Relaxed surfaces of La11S8Se8 (C2)

Miller indices refer to the conventional cell with roughly a = 12.8 Å, b = 8.9 Å, c = 12.7 Å, beta = 90.1°. A slab's termination, or an adsorbate's site, needn't be the most stable one. Unless it was free, the lattice is the bulk crystal's, which may come from another functional.

A (001) slab with N added as an adsorbate (La11NS8Se8), relaxed in RPBE with the first 18 atoms held:
28
Lattice="7.9037 0 0 2.8481 7.3727 0 0 0 27.109" pbc="T T F"
S 3.228 4.166 6.705
La 4.15 1.56 6.952
S 6.741 2.739 7.362
S 8.024 6.342 7.452
S 1.746 0.686 8.255
La 5.364 5.186 8.257
La 9.092 3.797 8.634
La 6.913 0.5 9.298
Se 4.44 2.252 9.858
Se 3.274 5.526 10.605
Se 7.185 5.566 10.735
Se 8.232 2.381 11.341
La 2.64 0.524 11.578
La 5.44 3.586 12.304
La 9.305 5.095 13.031
Se 5.558 0.548 13.268
Se 2.964 2.672 13.874
Se 4.411 6.306 14.004
Se 7.089 3.976 14.652
La 7.794 1.112 15.343
La 3.889 0.131 16.03
S 9.479 5.958 16.305
La 4.071 4.308 16.52
S 5.754 2.002 17.205
S 1.86 2.077 17.185
N 5.958 5.655 17.219
La 7.675 4.112 17.768
S 5.39 5.34 18.868

A (001) slab (La11S8Se8), relaxed in RPBE with the first 18 atoms held:
27
Lattice="7.9037 0 0 2.8481 7.3727 0 0 0 27.109" pbc="T T F"
S 3.228 4.166 6.705
La 4.15 1.56 6.952
S 6.741 2.739 7.362
S 8.024 6.342 7.452
S 1.746 0.686 8.255
La 5.364 5.186 8.257
La 9.092 3.797 8.634
La 6.913 0.5 9.298
Se 4.44 2.252 9.858
Se 3.274 5.526 10.605
Se 7.185 5.566 10.735
Se 8.232 2.381 11.341
La 2.64 0.524 11.578
La 5.44 3.586 12.304
La 9.305 5.095 13.031
Se 5.558 0.548 13.268
Se 2.964 2.672 13.874
Se 4.411 6.306 14.004
Se 7.045 4.038 14.751
La 7.787 1.098 15.314
La 3.925 0.253 15.974
La 3.974 4.233 16.352
S 9.476 5.987 16.354
S 5.76 2.066 17.244
S 1.94 2.168 17.156
La 7.794 4.057 17.658
S 5.696 5.856 17.905
